Relaxed point defects in Ge2Si17 (R3)

Each is one defect in a periodic cell, named by the atoms that it adds and removes. Nearby atoms may have rearranged, and its site needn't be the most stable one. Unless it was free, the lattice is the bulk crystal's, which may come from another functional.

One Ge vacancy (Ge7Si68, charge +2), loosely relaxed in r2SCAN:
75
Lattice="-8.4219 -4.8624 6.309 0 9.7248 6.309 -8.4219 4.8624 -6.309" pbc="T T T"
Si -8.45 4.878 -3.994
Si -7.55 2.823 -3.237
Si -10.649 5.13 -3.206
Si -7.09 6.649 -3.215
Si -11.085 1.243 -0.77
Ge -7.549 2.811 -0.797
Si -3.945 4.346 -0.769
Ge -10.631 5.134 -0.78
Ge -7.082 6.637 -0.782
Si -10.221 8.99 -0.768
Si -6.655 0.73 0.018
Si -13.316 1.549 0.038
Si -3.124 2.269 0.049
Si -9.79 3.041 0.032
Si -6.164 4.583 0.032
Si -12.888 5.393 0.021
Si -9.314 6.966 0.029
Si -5.724 8.461 0.019
Si -8.835 10.759 0.036
Si -3.556 -1.537 2.401
Si -10.198 -0.771 2.415
Si -6.649 0.792 2.385
Si -13.282 1.533 2.391
Si -3.117 2.318 2.399
Si -9.766 3.033 2.381
Si -16.402 3.844 2.402
Si -6.168 4.61 2.382
Si -12.833 5.359 2.38
Si -2.659 6.139 2.409
Si -9.331 6.943 2.378
Si -5.786 8.434 2.381
Si -12.405 9.217 2.401
Si -8.875 10.733 2.385
Si -5.319 12.281 2.391
Ge -8.424 4.867 3.147
Si -5.749 -1.229 3.193
Si -12.408 -0.518 3.182
Si -8.862 1.008 3.172
Si -5.32 2.572 3.178
Si -11.959 3.319 3.175
Si -1.776 4.103 3.185
Si -15.035 5.588 3.188
Si -4.865 6.414 3.172
Si -11.541 7.169 3.164
Si -7.99 8.7 3.171
Si -4.49 10.228 3.184
Si -11.086 11.004 3.178
Si -5.755 -1.267 5.547
Si -8.869 1.005 5.526
Si -5.324 2.573 5.536
Si -11.947 3.323 5.534
Si -8.413 4.863 5.54
Si -15.053 5.616 5.543
Si -4.86 6.4 5.526
Si -11.521 7.176 5.518
Si -1.355 7.899 5.547
Si -7.985 8.686 5.53
Si -14.562 9.462 5.523
Si -4.451 10.226 5.539
Si -9.325 -2.791 5.568
Si -11.057 1.289 6.345
Si -7.541 2.806 6.289
Si -4.01 4.365 6.341
Si -10.637 5.13 6.291
Si -7.088 6.657 6.294
Si -13.757 7.413 6.343
Si -10.194 8.931 6.348
Si -7.959 -1.035 6.362
Si -3.553 8.216 6.352
Ge -7.518 2.784 8.683
Ge -10.674 5.121 8.686
Ge -7.074 6.681 8.689
Si -9.742 3.083 9.505
Si -6.206 4.61 9.491
Si -9.305 6.891 9.519

One Ge vacancy (Ge7Si68, charge -2), relaxed in r2SCAN:
75
Lattice="-8.4219 -4.8624 6.309 0 9.7248 6.309 -8.4219 4.8624 -6.309" pbc="T T T"
Si -8.38 4.796 -3.914
Si -7.377 2.748 -3.195
Si -10.632 5.08 -3.156
Si -7.115 6.647 -3.17
Si -11.091 1.261 -0.775
Ge -7.488 2.769 -0.789
Si -3.99 4.35 -0.772
Ge -10.666 5.111 -0.753
Ge -7.093 6.667 -0.766
Si -10.213 8.964 -0.769
Si -6.484 0.704 -0.074
Ge -0.039 0.004 -0.004
Si -13.304 1.544 0.016
Si -3.122 2.299 0.043
Si -9.753 3.025 0.022
Si -12.922 5.393 0.046
Si -9.327 6.94 0.042
Si -5.735 8.467 0.047
Si -8.864 10.74 0.017
Si -6.187 4.601 0.06
Si -6.606 0.766 2.327
Si -3.594 -1.56 2.403
Si -10.205 -0.766 2.394
Si -13.325 1.541 2.379
Si -3.098 2.295 2.404
Si -9.796 3.039 2.374
Si -16.414 3.847 2.393
Si -6.218 4.601 2.425
Si -12.878 5.419 2.402
Si -2.684 6.141 2.388
Si -9.261 6.988 2.389
Si -5.487 8.565 2.395
Si -12.43 9.228 2.378
Si -8.821 10.748 2.381
Si -5.064 12.108 2.378
Si -3.354 10.108 2.817
Si -8.842 1.013 3.135
Si -5.824 -1.28 3.199
Si -12.428 -0.5 3.155
Si -5.317 2.553 3.189
Si -12.005 3.337 3.164
Si -1.781 4.103 3.177
Ge -8.491 4.868 3.234
Si -15.124 5.66 3.208
Si -4.9 6.402 3.162
Si -11.502 7.204 3.171
Si -7.816 8.749 3.15
Si -11.066 11 3.17
Si -4.242 10.209 5.312
Si -9.355 -2.752 5.535
Si -8.872 1.04 5.515
Si -11.972 3.354 5.529
Si -4.918 6.406 5.541
Si -11.522 7.154 5.53
Si -1.393 7.881 5.535
Si -7.947 8.712 5.517
Si -14.619 9.473 5.538
Si -5.796 -1.271 5.557
Si -5.371 2.579 5.559
Si -15.06 5.645 5.565
Si -8.595 4.887 5.675
Si -8 -0.998 6.338
Si -11.096 1.292 6.315
Si -7.601 2.854 6.33
Si -4.013 4.366 6.321
Si -7.154 6.641 6.319
Si -13.719 7.449 6.335
Si -10.184 8.95 6.323
Si -3.574 8.188 6.355
Si -10.833 5.145 6.583
Ge -7.717 2.883 8.739
Ge -7.287 6.643 8.73
Si -10.087 3.258 9.508
Si -6.23 4.622 9.496
Si -9.664 6.804 9.51

One Ge vacancy (Ge7Si68, charge -4), loosely relaxed in r2SCAN:
75
Lattice="-8.4219 -4.8624 6.309 0 9.7248 6.309 -8.4219 4.8624 -6.309" pbc="T T T"
Si -8.41 4.857 -3.931
Si -7.485 2.815 -3.182
Si -10.627 5.125 -3.174
Si -7.09 6.655 -3.17
Si -11.078 1.243 -0.771
Ge -7.513 2.788 -0.769
Si -3.953 4.355 -0.786
Ge -10.657 5.119 -0.76
Ge -7.065 6.69 -0.756
Si -10.198 8.984 -0.791
Si -6.602 0.705 0.026
Si -13.293 1.529 0.017
Si -3.096 2.286 -0.004
Si -9.766 3.026 0.042
Si -6.148 4.608 0.035
Si -12.91 5.383 0.048
Si -9.32 6.958 0.041
Si -8.874 10.786 -0.008
Si -5.693 8.494 0.068
Si -3.556 -1.535 2.375
Si -10.168 -0.904 2.418
Si -6.65 0.764 2.395
Si -13.286 1.52 2.387
Si -3.09 2.323 2.364
Si -9.775 3.019 2.397
Si -16.408 3.843 2.371
Si -6.155 4.621 2.392
Si -12.865 5.369 2.412
Si -2.597 6.274 2.413
Si -9.322 6.948 2.395
Si -5.684 8.539 2.435
Si -12.404 9.208 2.383
Si -8.852 10.761 2.368
Si -5.252 12.18 2.415
Si -12.396 -0.543 3.15
Si -1.783 4.15 3.148
Si -4.841 6.435 3.148
Si -4.028 10.185 3.077
Si -5.762 -1.275 3.184
Si -8.885 0.963 3.17
Si -5.303 2.557 3.171
Si -11.974 3.318 3.213
Ge -8.417 4.858 3.19
Si -15.082 5.629 3.188
Si -11.528 7.164 3.206
Si -7.942 8.72 3.168
Si -11.069 11.006 3.166
Si -9.348 -2.791 5.402
Si -1.37 7.924 5.395
Si -5.786 -1.283 5.548
Si -8.872 1.041 5.541
Si -5.342 2.573 5.541
Si -4.883 6.42 5.518
Si -7.983 8.674 5.542
Si -14.595 9.447 5.523
Si -4.418 10.227 5.452
Si -11.891 3.416 5.591
Si -8.521 4.876 5.602
Si -15.059 5.64 5.556
Si -11.472 7.061 5.583
Si -8.018 -1.034 6.305
Si -11.087 1.31 6.346
Si -7.552 2.847 6.324
Si -3.994 4.369 6.318
Si -7.097 6.621 6.32
Si -13.692 7.418 6.347
Si -3.532 8.202 6.315
Si -10.202 8.915 6.351
Si -10.616 5.118 6.727
Ge -7.675 2.844 8.741
Ge -7.222 6.664 8.735
Si -10.006 3.554 9.328
Si -9.633 6.527 9.339
Si -6.189 4.609 9.47
Ge -8.451 4.868 12.587

One Ge vacancy (Ge7Si68, charge +1, atomic moments summing to 0.4 μB), loosely relaxed in r2SCAN:
75
Lattice="-8.4219 -4.8624 6.309 0 9.7248 6.309 -8.4219 4.8624 -6.309" pbc="T T T"
Si -8.486 4.722 -4.246
Si -7.155 6.575 -3.321
Si -7.555 2.803 -3.226
Si -10.624 5.11 -3.249
Ge -7.125 6.631 -0.856
Si -11.093 1.249 -0.798
Ge -7.543 2.801 -0.797
Si -3.982 4.376 -0.757
Ge -10.631 5.125 -0.815
Si -10.21 8.998 -0.77
Si -6.643 0.724 0.022
Si -13.327 1.539 0.028
Si -3.126 2.327 0.019
Si -9.792 3.037 0.02
Si -6.194 4.611 0.017
Si -12.89 5.379 0.009
Si -9.331 6.958 0.015
Si -5.739 8.434 -0.001
Si -8.84 10.756 0.051
Si -3.575 -1.53 2.399
Si -10.213 -0.753 2.384
Si -6.654 0.784 2.387
Si -13.31 1.523 2.375
Si -3.105 2.311 2.372
Si -9.776 3.035 2.372
Si -16.411 3.824 2.371
Si -6.161 4.607 2.373
Si -12.845 5.35 2.377
Si -9.327 6.928 2.372
Si -5.774 8.428 2.374
Si -12.403 9.215 2.406
Si -8.852 10.7 2.396
Si -5.316 12.267 2.405
Si -2.625 6.179 2.454
Si -5.766 -1.241 3.203
Si -12.42 -0.509 3.183
Si -8.873 1.017 3.168
Si -5.312 2.562 3.173
Si -11.975 3.308 3.174
Si -1.777 4.102 3.178
Ge -8.42 4.858 3.157
Si -15.049 5.57 3.195
Si -4.855 6.41 3.177
Si -11.542 7.157 3.165
Si -7.98 8.674 3.182
Si -4.475 10.223 3.198
Si -11.078 11.009 3.158
Si -9.341 -2.733 5.546
Si -8.873 1.055 5.529
Si -5.324 2.574 5.538
Si -11.948 3.326 5.54
Si -4.834 6.42 5.535
Si -11.506 7.165 5.525
Si -7.979 8.682 5.542
Si -5.79 -1.274 5.553
Si -8.404 4.883 5.556
Si -15.055 5.603 5.554
Si -14.563 9.418 5.552
Si -4.424 10.234 5.557
Si -1.166 8.059 5.788
Si -8.001 -0.979 6.332
Si -7.54 2.832 6.303
Si -4.004 4.367 6.342
Si -10.628 5.122 6.318
Si -7.067 6.666 6.319
Si -10.202 8.95 6.328
Si -11.062 1.304 6.369
Si -13.735 7.387 6.354
Si -3.499 8.224 6.363
Ge -7.532 2.782 8.706
Ge -10.647 5.109 8.727
Ge -7.104 6.67 8.718
Si -6.21 4.598 9.513
Si -9.345 6.948 9.513
Si -9.706 3.111 9.652

One Ge vacancy (Ge7Si68, charge -1, atomic moments summing to 0.4 μB), loosely relaxed in r2SCAN:
75
Lattice="-8.4219 -4.8624 6.309 0 9.7248 6.309 -8.4219 4.8624 -6.309" pbc="T T T"
Si -8.377 4.797 -3.909
Si -7.379 2.747 -3.195
Si -10.632 5.077 -3.159
Si -7.113 6.652 -3.165
Si -11.094 1.273 -0.777
Ge -7.497 2.779 -0.788
Si -3.996 4.357 -0.773
Ge -10.667 5.113 -0.753
Ge -7.092 6.673 -0.752
Si -10.215 8.96 -0.773
Si -6.517 0.71 -0.066
Si -13.302 1.551 0.022
Si -3.128 2.3 0.018
Si -9.757 3.032 0.023
Si -12.92 5.393 0.046
Si -9.329 6.943 0.042
Si -8.866 10.736 0.011
Si -6.189 4.605 0.061
Si -5.73 8.484 0.057
Si -6.608 0.769 2.334
Si -3.594 -1.559 2.4
Si -10.216 -0.751 2.382
Si -13.324 1.552 2.389
Si -3.101 2.282 2.39
Si -9.798 3.041 2.378
Si -16.417 3.838 2.383
Si -6.217 4.601 2.425
Si -12.879 5.418 2.405
Si -2.676 6.13 2.39
Si -9.262 6.985 2.391
Si -5.499 8.544 2.417
Si -12.429 9.227 2.385
Si -8.824 10.752 2.378
Si -5.063 12.117 2.384
Si -3.361 10.11 2.816
Si -8.843 1.014 3.137
Si -5.822 -1.275 3.2
Si -12.431 -0.489 3.156
Si -5.314 2.552 3.187
Si -11.999 3.349 3.178
Si -1.78 4.089 3.168
Ge -8.49 4.867 3.228
Si -15.128 5.655 3.2
Si -4.885 6.388 3.172
Si -11.502 7.2 3.174
Si -7.828 8.754 3.158
Si -11.067 11.002 3.166
Si -4.282 10.193 5.344
Si -9.364 -2.776 5.522
Si -8.87 1.035 5.515
Si -4.911 6.391 5.545
Si -11.529 7.17 5.541
Si -1.387 7.88 5.529
Si -7.958 8.71 5.522
Si -14.616 9.48 5.546
Si -5.794 -1.272 5.558
Si -5.366 2.575 5.559
Si -11.97 3.35 5.556
Si -15.064 5.648 5.561
Si -8.563 4.884 5.671
Si -8.004 -1.01 6.32
Si -11.089 1.286 6.32
Si -7.593 2.844 6.328
Si -4.009 4.355 6.326
Si -7.142 6.646 6.315
Si -13.728 7.45 6.337
Si -3.569 8.173 6.345
Si -10.191 8.965 6.317
Ge -0.037 9.722 6.305
Si -10.798 5.16 6.552
Ge -7.711 2.883 8.737
Ge -7.271 6.64 8.723
Si -10.083 3.252 9.496
Si -6.229 4.62 9.502
Si -9.649 6.824 9.478

One Ge vacancy (Ge7Si68, charge -3, atomic moments summing to 0.4 μB), relaxed in r2SCAN:
75
Lattice="-8.4219 -4.8624 6.309 0 9.7248 6.309 -8.4219 4.8624 -6.309" pbc="T T T"
Si -8.393 4.811 -3.915
Si -7.396 2.768 -3.2
Si -10.632 5.097 -3.165
Si -7.112 6.646 -3.169
Si -11.093 1.259 -0.775
Ge -7.496 2.77 -0.789
Si -3.987 4.351 -0.778
Ge -10.667 5.112 -0.758
Ge -7.087 6.679 -0.76
Si -10.21 8.969 -0.774
Ge -0.038 0.006 -0.009
Si -6.506 0.705 -0.045
Si -13.306 1.54 0.02
Si -3.134 2.287 0.023
Si -9.756 3.024 0.026
Si -9.329 6.942 0.042
Si -8.869 10.755 0.014
Si -6.183 4.603 0.051
Si -12.921 5.391 0.051
Si -5.73 8.476 0.073
Si -6.621 0.77 2.345
Si -3.582 -1.548 2.388
Si -10.208 -0.791 2.397
Si -13.317 1.532 2.386
Si -3.102 2.305 2.386
Si -9.791 3.031 2.38
Si -16.416 3.843 2.389
Si -6.202 4.614 2.415
Si -12.881 5.399 2.41
Si -2.672 6.171 2.397
Si -9.285 6.98 2.393
Si -5.524 8.598 2.428
Si -12.426 9.223 2.382
Si -8.83 10.752 2.382
Si -5.109 12.082 2.408
Si -3.365 10.11 2.812
Si -12.437 -0.526 3.149
Si -8.855 1 3.147
Si -7.844 8.734 3.147
Si -5.801 -1.269 3.196
Si -5.318 2.561 3.183
Si -11.996 3.327 3.181
Si -1.787 4.114 3.169
Ge -8.474 4.867 3.22
Si -15.11 5.639 3.207
Si -4.894 6.427 3.16
Si -11.514 7.188 3.183
Si -11.068 11.004 3.167
Si -4.302 10.217 5.294
Si -9.363 -2.761 5.509
Si -8.876 1.038 5.525
Si -4.912 6.411 5.538
Si -11.521 7.131 5.548
Si -1.394 7.894 5.505
Si -7.958 8.711 5.518
Si -14.613 9.462 5.538
Si -5.794 -1.272 5.557
Si -5.366 2.579 5.554
Si -11.963 3.365 5.551
Si -15.061 5.641 5.567
Si -8.576 4.885 5.654
Si -8.007 -1.011 6.332
Si -11.097 1.293 6.324
Si -7.59 2.85 6.33
Si -4.008 4.367 6.322
Si -7.144 6.643 6.319
Si -3.576 8.208 6.335
Si -10.191 8.943 6.326
Si -13.72 7.438 6.356
Si -10.781 5.134 6.611
Ge -7.693 2.861 8.743
Ge -7.262 6.658 8.734
Si -10.042 3.297 9.469
Si -6.22 4.621 9.494
Si -9.632 6.766 9.475

One Si vacancy (Ge8Si67, charge +2), loosely relaxed in r2SCAN:
75
Lattice="-8.4219 -4.8624 6.309 0 9.7248 6.309 -8.4219 4.8624 -6.309" pbc="T T T"
Si -8.411 4.865 -3.93
Si -7.576 2.816 -3.178
Si -10.618 5.07 -3.183
Si -7.109 6.661 -3.17
Ge -7.571 2.785 -0.765
Si -3.989 4.325 -0.776
Ge -10.676 5.17 -0.774
Ge -7.059 6.679 -0.771
Si -10.211 8.946 -0.788
Si -11.048 1.302 -0.738
Si -13.273 1.575 0.042
Si -3.112 2.288 0.037
Si -5.713 8.486 0.019
Si -8.869 10.725 0.007
Si -6.668 0.714 0.059
Si -6.21 4.601 0.051
Si -12.926 5.342 0.079
Si -9.285 6.938 0.073
Si -9.801 3.026 2.274
Si -3.556 -1.545 2.366
Si -10.212 -0.782 2.381
Si -6.643 0.764 2.41
Si -13.318 1.531 2.396
Si -3.099 2.299 2.412
Si -16.404 3.845 2.369
Si -6.152 4.597 2.393
Si -12.861 5.376 2.424
Si -2.655 6.123 2.372
Si -9.327 6.949 2.409
Si -5.755 8.433 2.379
Si -12.396 9.227 2.41
Si -8.864 10.736 2.361
Si -5.33 12.283 2.416
Si -8.878 1.01 3.115
Si -11.98 3.319 3.136
Ge -8.428 4.843 3.105
Si -5.744 -1.261 3.184
Si -12.425 -0.513 3.174
Si -5.303 2.548 3.192
Si -1.768 4.083 3.164
Si -15.064 5.592 3.204
Si -4.853 6.4 3.17
Si -11.538 7.185 3.192
Si -7.967 8.711 3.167
Si -4.485 10.234 3.19
Si -11.047 11.044 3.192
Si -9.331 -2.787 5.528
Si -5.788 -1.291 5.538
Si -8.886 1.032 5.506
Si -11.928 3.335 5.518
Si -8.425 4.826 5.536
Si -4.869 6.389 5.527
Si -11.535 7.183 5.548
Si -1.342 7.9 5.525
Si -7.97 8.67 5.528
Si -14.553 9.472 5.529
Si -4.435 10.243 5.539
Si -5.297 2.558 5.55
Si -15.064 5.641 5.556
Si -8.002 -1.012 6.308
Si -11.095 1.274 6.319
Si -7.539 2.794 6.302
Si -3.977 4.362 6.345
Si -10.624 5.133 6.294
Si -7.087 6.628 6.274
Si -3.559 8.188 6.317
Si -10.168 8.971 6.339
Si -13.745 7.428 6.353
Ge -7.524 2.796 8.705
Ge -10.662 5.107 8.698
Ge -7.099 6.657 8.684
Si -9.771 3.038 9.492
Si -6.167 4.614 9.496
Si -9.334 6.927 9.493
Ge -8.409 4.87 12.605

One Si vacancy (Ge8Si67, charge -2), relaxed in r2SCAN:
75
Lattice="-8.4219 -4.8624 6.309 0 9.7248 6.309 -8.4219 4.8624 -6.309" pbc="T T T"
Ge -8.428 4.852 -6.256
Si -8.444 4.841 -3.836
Si -7.119 6.661 -3.153
Si -7.583 2.826 -2.969
Si -10.622 5.084 -2.985
Si -3.967 4.348 -0.768
Si -10.204 8.98 -0.755
Ge -7.098 6.67 -0.746
Si -10.991 1.393 -0.461
Ge -7.716 2.814 -0.473
Ge -10.582 4.93 -0.493
Si -13.298 1.518 0.042
Si -6.156 4.589 0.042
Si -12.895 5.403 0.037
Si -5.681 8.47 -0.024
Si -6.604 0.738 0.055
Si -3.093 2.298 0.065
Si -9.357 6.946 0.054
Si -8.869 10.742 0.077
Si -9.819 2.946 1.326
Si -2.66 6.141 2.345
Si -10.188 -0.792 2.373
Si -6.637 0.76 2.407
Si -13.334 1.538 2.39
Si -16.423 3.852 2.353
Si -6.171 4.629 2.385
Si -12.868 5.36 2.388
Si -9.316 6.945 2.397
Si -5.744 8.448 2.366
Si -3.517 -1.537 2.461
Si -3.085 2.268 2.455
Si -12.362 9.265 2.47
Si -8.868 10.773 2.463
Si -5.371 12.295 2.468
Si -8.925 1.132 2.918
Si -11.837 3.289 2.912
Ge -8.534 4.71 2.912
Si -5.736 -1.26 3.209
Si -12.406 -0.51 3.175
Si -5.308 2.578 3.187
Si -1.781 4.106 3.176
Si -15.065 5.59 3.203
Si -4.852 6.411 3.18
Si -11.538 7.167 3.184
Si -7.965 8.71 3.181
Si -4.466 10.24 3.207
Si -11.029 11.062 3.383
Si -8.884 1.081 5.363
Si -11.906 3.314 5.359
Si -8.451 4.828 5.395
Si -11.543 7.154 5.549
Si -7.966 8.703 5.55
Si -9.323 -2.79 5.55
Si -5.771 -1.285 5.566
Si -5.319 2.589 5.556
Si -15.078 5.633 5.571
Si -4.871 6.411 5.551
Si -1.35 7.89 5.555
Si -14.604 9.454 5.552
Si -4.405 10.219 5.573
Si -7.555 2.827 6.246
Si -10.627 5.094 6.241
Si -7.119 6.617 6.241
Si -8.003 -0.968 6.267
Si -11.058 1.3 6.268
Si -10.205 8.933 6.331
Si -3.98 4.385 6.379
Si -13.754 7.416 6.383
Si -3.533 8.176 6.386
Ge -7.535 2.794 8.667
Ge -10.657 5.104 8.667
Ge -7.086 6.648 8.675
Si -9.77 3.036 9.504
Si -6.17 4.592 9.506
Si -9.323 6.917 9.501

One Si vacancy (Ge8Si67, charge -4), loosely relaxed in r2SCAN:
75
Lattice="-8.4219 -4.8624 6.309 0 9.7248 6.309 -8.4219 4.8624 -6.309" pbc="T T T"
Si -8.409 4.879 -3.953
Si -7.504 2.844 -3.17
Si -10.616 5.147 -3.176
Si -7.1 6.682 -3.175
Si -11.072 1.292 -0.777
Ge -7.497 2.826 -0.757
Si -3.928 4.408 -0.756
Ge -10.645 5.149 -0.764
Ge -7.061 6.703 -0.759
Si -10.177 9.017 -0.791
Si -13.283 1.557 0.026
Si -3.087 2.332 0.023
Si -9.753 3.063 0.047
Si -9.313 6.987 0.038
Si -8.895 10.865 -0.035
Si -6.599 0.743 0.051
Si -6.129 4.637 0.05
Si -12.889 5.415 0.059
Si -5.712 8.525 0.058
Si -3.525 -1.509 2.348
Si -8.848 10.792 2.343
Si -10.177 -0.772 2.399
Si -6.628 0.8 2.414
Si -13.288 1.562 2.392
Si -3.062 2.361 2.394
Si -9.76 3.054 2.401
Si -16.404 3.886 2.407
Si -6.117 4.66 2.405
Si -12.867 5.397 2.424
Si -9.313 6.977 2.392
Si -5.737 8.47 2.425
Si -12.411 9.246 2.385
Si -5.283 12.282 2.397
Si -2.431 6.474 2.551
Si -1.794 4.227 3.145
Si -5.712 -1.231 3.197
Si -12.395 -0.488 3.182
Si -8.853 1.025 3.2
Si -5.282 2.591 3.192
Si -11.962 3.348 3.202
Ge -8.389 4.889 3.174
Si -15.082 5.696 3.178
Si -4.75 6.435 3.161
Si -11.521 7.2 3.188
Si -7.964 8.753 3.175
Si -4.363 10.244 3.18
Si -11.057 11.037 3.162
Si -1.373 7.895 5.081
Si -9.301 -2.774 5.525
Si -15.077 5.667 5.545
Si -4.86 6.441 5.527
Si -7.969 8.713 5.547
Si -14.593 9.488 5.523
Si -4.398 10.236 5.546
Si -5.764 -1.251 5.562
Si -8.862 1.075 5.572
Si -5.341 2.602 5.565
Si -11.926 3.35 5.574
Si -8.426 4.865 5.582
Si -11.494 7.151 5.56
Ge -0.053 9.65 6.241
Si -7.986 -0.987 6.346
Si -3.97 4.389 6.322
Si -7.076 6.662 6.312
Si -13.713 7.447 6.335
Si -3.442 8.186 6.281
Si -10.186 8.971 6.338
Si -7.529 2.845 6.418
Si -10.611 5.128 6.423
Si -11.05 1.322 6.46
Ge -7.085 6.672 8.727
Ge -7.909 2.872 8.866
Ge -10.475 4.713 8.886
Si -6.202 4.553 9.476
Si -9.371 6.867 9.474

One Si vacancy (Ge8Si67, charge +1, atomic moments summing to 0.5 μB), relaxed in r2SCAN:
75
Lattice="-8.4219 -4.8624 6.309 0 9.7248 6.309 -8.4219 4.8624 -6.309" pbc="T T T"
Si -8.436 4.867 -3.911
Si -7.584 2.819 -3.162
Si -7.111 6.65 -3.158
Si -10.634 5.114 -3.14
Si -4.003 4.329 -0.789
Ge -7.096 6.682 -0.758
Si -10.21 8.979 -0.787
Ge -7.606 2.768 -0.745
Ge -10.602 5.075 -0.714
Si -10.946 1.346 -0.636
Ge -16.821 0.02 0.002
Si -13.235 1.576 0.038
Si -3.12 2.302 0.025
Si -6.23 4.597 0.04
Si -12.887 5.378 0.038
Si -9.337 6.965 0.041
Si -5.72 8.481 0.012
Si -8.873 10.748 0.013
Si -6.667 0.711 0.06
Si -9.809 2.969 2.176
Si -3.527 -1.535 2.403
Si -10.203 -0.789 2.382
Si -6.641 0.753 2.412
Si -13.324 1.535 2.385
Si -3.104 2.298 2.394
Si -16.407 3.835 2.375
Si -6.168 4.596 2.38
Si -12.853 5.371 2.389
Si -2.666 6.122 2.368
Si -9.328 6.944 2.381
Si -5.767 8.434 2.378
Si -12.373 9.24 2.425
Si -8.871 10.743 2.374
Si -5.338 12.286 2.414
Si -8.88 1.008 3.12
Si -11.969 3.312 3.111
Ge -8.458 4.814 3.06
Si -5.729 -1.263 3.195
Si -12.425 -0.509 3.164
Si -5.311 2.553 3.182
Si -1.777 4.086 3.161
Si -15.056 5.587 3.19
Si -4.867 6.399 3.17
Si -11.534 7.175 3.181
Si -7.98 8.705 3.174
Si -4.488 10.234 3.191
Si -11.033 11.052 3.256
Si -9.327 -2.78 5.536
Si -8.883 1.028 5.507
Si -5.313 2.567 5.547
Si -11.934 3.324 5.499
Si -8.443 4.828 5.506
Si -15.071 5.642 5.549
Si -4.867 6.391 5.532
Si -11.533 7.175 5.541
Si -1.341 7.919 5.534
Si -7.971 8.664 5.538
Si -14.544 9.486 5.532
Si -4.433 10.239 5.545
Si -5.758 -1.279 5.553
Si -7.986 -1.011 6.313
Si -11.099 1.269 6.312
Si -7.55 2.807 6.287
Si -10.636 5.119 6.282
Si -7.089 6.618 6.268
Si -13.745 7.428 6.345
Si -3.557 8.187 6.343
Si -10.177 8.948 6.339
Si -3.98 4.365 6.351
Ge -7.525 2.797 8.697
Ge -10.66 5.106 8.693
Ge -7.092 6.658 8.686
Si -9.776 3.034 9.495
Si -6.156 4.611 9.495
Si -9.332 6.924 9.499

One Si vacancy (Ge8Si67, charge -1, atomic moments summing to 1.4 μB), loosely relaxed in r2SCAN:
75
Lattice="-8.4219 -4.8624 6.309 0 9.7248 6.309 -8.4219 4.8624 -6.309" pbc="T T T"
Si -8.432 4.853 -3.906
Si -7.093 6.64 -3.158
Si -7.552 2.821 -3.123
Si -10.628 5.099 -3.119
Si -3.994 4.346 -0.78
Ge -7.09 6.661 -0.751
Si -10.202 8.941 -0.78
Si -10.995 1.393 -0.729
Ge -7.723 2.816 -0.696
Ge -10.575 4.923 -0.687
Ge -16.836 0.005 0.003
Si -6.667 0.757 0.034
Si -13.246 1.554 0.016
Si -3.12 2.301 0.022
Si -6.205 4.568 0.021
Si -12.856 5.359 0.036
Si -9.346 6.895 0.032
Si -5.733 8.478 0.031
Si -8.868 10.727 0.022
Si -9.78 3.04 2.192
Si -3.53 -1.538 2.387
Si -10.202 -0.752 2.363
Si -6.661 0.763 2.39
Si -13.304 1.545 2.375
Si -3.1 2.283 2.393
Si -16.401 3.825 2.38
Si -6.169 4.6 2.369
Si -12.849 5.356 2.391
Si -2.665 6.123 2.37
Si -9.316 6.938 2.378
Si -5.775 8.441 2.393
Si -12.387 9.219 2.385
Si -8.868 10.762 2.382
Si -5.341 12.296 2.394
Si -8.886 1.049 3.135
Si -11.937 3.312 3.143
Ge -8.437 4.828 3.124
Si -5.727 -1.242 3.198
Si -12.415 -0.504 3.164
Si -5.314 2.548 3.168
Si -1.773 4.079 3.166
Si -15.049 5.585 3.192
Si -4.868 6.395 3.169
Si -11.526 7.165 3.17
Si -7.989 8.716 3.176
Si -4.487 10.247 3.194
Si -11.066 11.015 3.206
Si -9.335 -2.78 5.534
Si -8.871 1.029 5.511
Si -5.309 2.544 5.533
Si -11.957 3.329 5.517
Si -8.422 4.853 5.537
Si -4.874 6.391 5.53
Si -11.517 7.18 5.533
Si -1.35 7.896 5.536
Si -7.984 8.698 5.542
Si -14.568 9.482 5.536
Si -5.764 -1.281 5.559
Si -15.068 5.64 5.55
Si -4.449 10.233 5.55
Si -7.984 -1.013 6.319
Si -11.08 1.28 6.313
Si -7.534 2.809 6.291
Si -3.986 4.346 6.324
Si -10.631 5.12 6.289
Si -7.091 6.649 6.289
Si -13.729 7.428 6.332
Si -3.557 8.183 6.335
Si -10.201 8.997 6.311
Ge -7.524 2.798 8.697
Ge -10.663 5.117 8.695
Ge -7.087 6.673 8.699
Si -9.773 3.036 9.497
Si -6.157 4.608 9.497
Si -9.334 6.95 9.494
